Relaxed crystal structures

Ti2FeNiSb2 (I-42d), relaxed in HSEsol:
{"group": "I-42d", "cell": {"a": 5.865, "c": 11.713}, "sites": [["Fe", "4a", 0, 0, 0], ["Ni", "4b", 0, 0, 0.5], ["Sb", "8d", 0.2549, 0.25, 0.125], ["Ti", "8d", 0.7598, 0.25, 0.125]]}

Ti2FeNiSb2 (I-42d), relaxed in LAK:
{"group": "I-42d", "cell": {"a": 6.019, "c": 12.02}, "sites": [["Fe", "4a", 0, 0, 0], ["Ni", "4b", 0, 0, 0.5], ["Sb", "8d", 0.253, 0.25, 0.125], ["Ti", "8d", 0.7586, 0.25, 0.125]]}

Ti3TaFe8AlSi3 (Pm-3m), relaxed in r2SCAN:
{"group": "Pm-3m", "cell": {"a": 5.707}, "sites": [["Fe", "8g", 0.2492, 0.2492, 0.2492], ["Ta", "1a", 0, 0, 0], ["Ti", "3c", 0, 0.5, 0.5], ["Al", "1b", 0.5, 0.5, 0.5], ["Si", "3d", 0.5, 0, 0]]}

Zr2FeNiSb2 (I-42d), relaxed in HSEsol:
{"group": "I-42d", "cell": {"a": 6.024, "c": 12.037}, "sites": [["Fe", "4a", 0, 0, 0], ["Ni", "4b", 0, 0, 0.5], ["Sb", "8d", 0.2476, 0.25, 0.125], ["Zr", "8d", 0.7561, 0.25, 0.125]]}

FeZrTe (F-43m), relaxed in HSEsol:
{"group": "F-43m", "cell": {"a": 5.961}, "sites": [["Fe", "4c", 0.25, 0.25, 0.25], ["Zr", "4a", 0, 0, 0], ["Te", "4b", 0.5, 0.5, 0.5]]}

Zr2FeNiSb2 (I-42d), relaxed in r2SCAN:
{"group": "I-42d", "cell": {"a": 6.092, "c": 12.17}, "sites": [["Fe", "4a", 0, 0, 0], ["Ni", "4b", 0, 0, 0.5], ["Sb", "8d", 0.245, 0.25, 0.125], ["Zr", "8d", 0.7539, 0.25, 0.125]]}
